Relaxed structures from a DFT study of TiBr4 adsorbed on bare Ru(0001)

They can include metastable forms and reference structures, such as a clean host or a free molecule. Learned potentials proposed many of the starting structures, and made any amorphous part.

A slab (Br4Ru64Ti), relaxed in r2SCAN+rVV10 with the first 32 atoms held:
69
Lattice="10.788 0 0 -5.394 9.3427 0 0 0 27" pbc="T T F"
Ru 0 1.557 5
Ru 2.697 1.557 5
Ru 5.394 1.557 5
Ru 8.091 1.557 5
Ru -1.349 3.893 5
Ru 1.349 3.893 5
Ru 4.045 3.893 5
Ru 6.743 3.893 5
Ru -2.697 6.229 5
Ru 0 6.229 5
Ru 2.697 6.229 5
Ru 5.394 6.229 5
Ru -4.045 8.564 5
Ru -1.349 8.564 5
Ru 1.349 8.564 5
Ru 4.045 8.564 5
Ru 1.349 0.779 7.126
Ru 4.045 0.779 7.126
Ru 6.743 0.779 7.126
Ru 9.44 0.779 7.126
Ru 0 3.114 7.126
Ru 2.697 3.114 7.126
Ru 5.394 3.114 7.126
Ru 8.091 3.114 7.126
Ru -1.349 5.45 7.126
Ru 1.349 5.45 7.126
Ru 4.045 5.45 7.126
Ru 6.743 5.45 7.126
Ru -2.697 7.786 7.126
Ru 0 7.786 7.126
Ru 2.697 7.786 7.126
Ru 5.394 7.786 7.126
Ru 0.002 1.537 9.197
Ru 5.397 1.553 9.242
Ru 6.755 3.887 9.25
Ru -2.692 6.232 9.248
Ru 2.714 6.23 9.207
Ru 1.356 8.56 9.242
Ru 2.701 1.559 9.279
Ru 8.101 1.55 9.255
Ru -1.329 3.899 9.256
Ru 1.353 3.89 9.274
Ru 4.043 3.893 9.256
Ru -0.005 6.224 9.256
Ru 5.404 6.223 9.262
Ru -4.029 8.553 9.256
Ru -1.341 8.563 9.255
Ru 4.053 8.565 9.255
Ru 1.356 0.746 11.311
Ru 4.063 0.765 11.287
Ru 6.726 0.808 11.285
Ru 9.439 0.78 11.302
Ru -0.04 3.068 11.349
Ru 5.419 3.117 11.282
Ru 8.065 3.1 11.282
Ru 1.359 5.512 11.333
Ru 4.093 5.455 11.287
Ru 6.725 5.453 11.283
Ru -2.703 7.8 11.287
Ru 0.004 7.829 11.316
Ru 2.714 7.787 11.293
Ru 5.415 7.755 11.282
Ru 2.755 3.114 11.358
Ru -1.39 5.441 11.363
Ti 0.707 4.275 13.266
Br -0.016 1.53 13.481
Br 1.407 7.051 13.469
Br 3.021 3.501 13.937
Br -1.574 5.123 13.962

A slab (Br4Ru64Ti), relaxed in r2SCAN+rVV10 with the first 32 atoms held:
69
Lattice="10.788 0 0 -5.394 9.3427 0 0 0 27" pbc="T T F"
Ru 0 1.557 5
Ru 2.697 1.557 5
Ru 5.394 1.557 5
Ru 8.091 1.557 5
Ru -1.349 3.893 5
Ru 1.349 3.893 5
Ru 4.045 3.893 5
Ru 6.743 3.893 5
Ru -2.697 6.229 5
Ru 0 6.229 5
Ru 2.697 6.229 5
Ru 5.394 6.229 5
Ru -4.045 8.564 5
Ru -1.349 8.564 5
Ru 1.349 8.564 5
Ru 4.045 8.564 5
Ru 1.349 0.779 7.126
Ru 4.045 0.779 7.126
Ru 6.743 0.779 7.126
Ru 9.44 0.779 7.126
Ru 0 3.114 7.126
Ru 2.697 3.114 7.126
Ru 5.394 3.114 7.126
Ru 8.091 3.114 7.126
Ru -1.349 5.45 7.126
Ru 1.349 5.45 7.126
Ru 4.045 5.45 7.126
Ru 6.743 5.45 7.126
Ru -2.697 7.786 7.126
Ru 0 7.786 7.126
Ru 2.697 7.786 7.126
Ru 5.394 7.786 7.126
Ru 8.1 1.538 9.201
Ru 2.704 1.553 9.239
Ru 5.4 1.557 9.248
Ru 4.062 3.893 9.248
Ru 0.021 6.231 9.201
Ru -4.037 8.55 9.248
Ru -1.345 8.559 9.248
Ru -0.007 1.555 9.26
Ru -1.349 3.893 9.263
Ru 1.347 3.9 9.26
Ru 6.756 3.896 9.267
Ru -2.693 6.215 9.267
Ru 2.713 6.222 9.257
Ru 5.396 6.228 9.255
Ru 1.35 8.564 9.251
Ru 4.059 8.554 9.257
Ru 9.408 0.745 11.308
Ru 1.357 0.77 11.302
Ru 4.059 0.771 11.279
Ru 6.729 0.78 11.294
Ru 0.028 3.099 11.313
Ru 2.709 3.112 11.302
Ru 5.367 3.096 11.283
Ru 1.362 5.494 11.308
Ru 4.041 5.459 11.284
Ru -2.695 7.818 11.283
Ru -0.008 7.797 11.294
Ru 2.716 7.775 11.278
Ru 5.384 7.785 11.284
Ru 8.034 3.06 11.356
Ru -1.33 5.527 11.356
Ru 6.715 5.466 11.386
Ti -2.084 4.318 13.248
Br 1.365 2.327 13.385
Br 8.314 1.714 13.632
Br -0.024 5.957 13.632
Br 6.66 5.497 14.035

A slab (Br4Ru64Ti), relaxed in rev-vdW-DF2 with the first 32 atoms held:
69
Lattice="10.8452 0 0 -5.4226 9.3922 0 0 0 27.1431" pbc="T T F"
Ru 0 1.565 5.026
Ru 2.711 1.565 5.026
Ru 5.423 1.565 5.026
Ru 8.134 1.565 5.026
Ru -1.356 3.914 5.026
Ru 1.356 3.914 5.026
Ru 4.066 3.914 5.026
Ru 6.779 3.914 5.026
Ru -2.711 6.262 5.026
Ru 0 6.262 5.026
Ru 2.711 6.262 5.026
Ru 5.423 6.262 5.026
Ru -4.066 8.609 5.026
Ru -1.356 8.609 5.026
Ru 1.356 8.609 5.026
Ru 4.066 8.609 5.026
Ru 1.356 0.783 7.164
Ru 4.066 0.783 7.164
Ru 6.779 0.783 7.164
Ru 9.49 0.783 7.164
Ru 0 3.131 7.164
Ru 2.711 3.131 7.164
Ru 5.423 3.131 7.164
Ru 8.134 3.131 7.164
Ru -1.356 5.479 7.164
Ru 1.356 5.479 7.164
Ru 4.066 5.479 7.164
Ru 6.779 5.479 7.164
Ru -2.711 7.827 7.164
Ru 0 7.827 7.164
Ru 2.711 7.827 7.164
Ru 5.423 7.827 7.164
Ru 0.002 1.546 9.248
Ru 2.716 1.567 9.326
Ru 5.426 1.561 9.29
Ru 8.143 1.56 9.302
Ru -1.339 3.92 9.303
Ru 1.359 3.912 9.321
Ru 4.064 3.914 9.303
Ru 6.79 3.908 9.297
Ru -2.708 6.266 9.296
Ru -0.006 6.258 9.302
Ru 2.728 6.263 9.257
Ru 5.431 6.257 9.309
Ru -4.051 8.599 9.303
Ru -1.349 8.609 9.301
Ru 1.363 8.605 9.291
Ru 4.074 8.61 9.303
Ru 4.086 0.769 11.348
Ru 6.763 0.814 11.347
Ru 5.449 3.133 11.343
Ru 8.106 3.117 11.344
Ru 4.115 5.485 11.349
Ru 6.761 5.481 11.344
Ru -2.717 7.841 11.349
Ru 5.442 7.796 11.343
Ru 1.366 0.749 11.374
Ru 9.486 0.783 11.365
Ru -0.041 3.088 11.407
Ru 2.768 3.129 11.419
Ru -1.397 5.47 11.424
Ru 1.367 5.534 11.39
Ru 2.731 7.828 11.356
Ru 0 7.87 11.378
Ti 0.713 4.299 13.334
Br 0 1.527 13.537
Br 1.4 7.103 13.526
Br 3.031 3.522 14
Br -1.57 5.151 14.028

A slab (Br4Ru64Ti), relaxed in vdW-DF2 with the first 32 atoms held:
69
Lattice="11.1785 0 0 -5.5893 9.6809 0 0 0 27.9774" pbc="T T F"
Ru 0 1.613 5.181
Ru 2.795 1.613 5.181
Ru 5.589 1.613 5.181
Ru 8.384 1.613 5.181
Ru -1.398 4.034 5.181
Ru 1.398 4.034 5.181
Ru 4.191 4.034 5.181
Ru 6.987 4.034 5.181
Ru -2.795 6.455 5.181
Ru 0 6.455 5.181
Ru 2.795 6.455 5.181
Ru 5.589 6.455 5.181
Ru -4.191 8.874 5.181
Ru -1.398 8.874 5.181
Ru 1.398 8.874 5.181
Ru 4.191 8.874 5.181
Ru 1.398 0.807 7.384
Ru 4.191 0.807 7.384
Ru 6.987 0.807 7.384
Ru 9.782 0.807 7.384
Ru 0 3.227 7.384
Ru 2.795 3.227 7.384
Ru 5.589 3.227 7.384
Ru 8.384 3.227 7.384
Ru -1.398 5.647 7.384
Ru 1.398 5.647 7.384
Ru 4.191 5.647 7.384
Ru 6.987 5.647 7.384
Ru -2.795 8.068 7.384
Ru 0 8.068 7.384
Ru 2.795 8.068 7.384
Ru 5.589 8.068 7.384
Ru 0 1.596 9.527
Ru 2.809 6.456 9.536
Ru 2.796 1.618 9.619
Ru 5.59 1.61 9.572
Ru 8.393 1.607 9.584
Ru -1.376 4.043 9.597
Ru 1.397 4.036 9.629
Ru 4.187 4.034 9.589
Ru 6.997 4.028 9.579
Ru -0.009 6.446 9.594
Ru 5.598 6.45 9.589
Ru -2.792 6.458 9.582
Ru -4.175 8.866 9.591
Ru -1.39 8.872 9.591
Ru 1.405 8.869 9.575
Ru 4.196 8.875 9.59
Ru 1.406 0.77 11.714
Ru 4.21 0.793 11.694
Ru 6.965 0.842 11.688
Ru 9.774 0.81 11.707
Ru 5.616 3.23 11.685
Ru 8.349 3.213 11.682
Ru 6.964 5.648 11.686
Ru 4.242 5.654 11.684
Ru 5.61 8.031 11.683
Ru -2.802 8.082 11.693
Ru -0.001 8.117 11.72
Ru 2.815 8.067 11.699
Ru -0.043 3.184 11.779
Ru 2.862 3.221 11.775
Ru -1.455 5.644 11.779
Ru 1.404 5.701 11.762
Ti 0.727 4.43 13.745
Br -0.102 1.549 14.046
Br 1.53 7.339 14.027
Br 3.014 3.568 14.536
Br -1.536 5.33 14.558
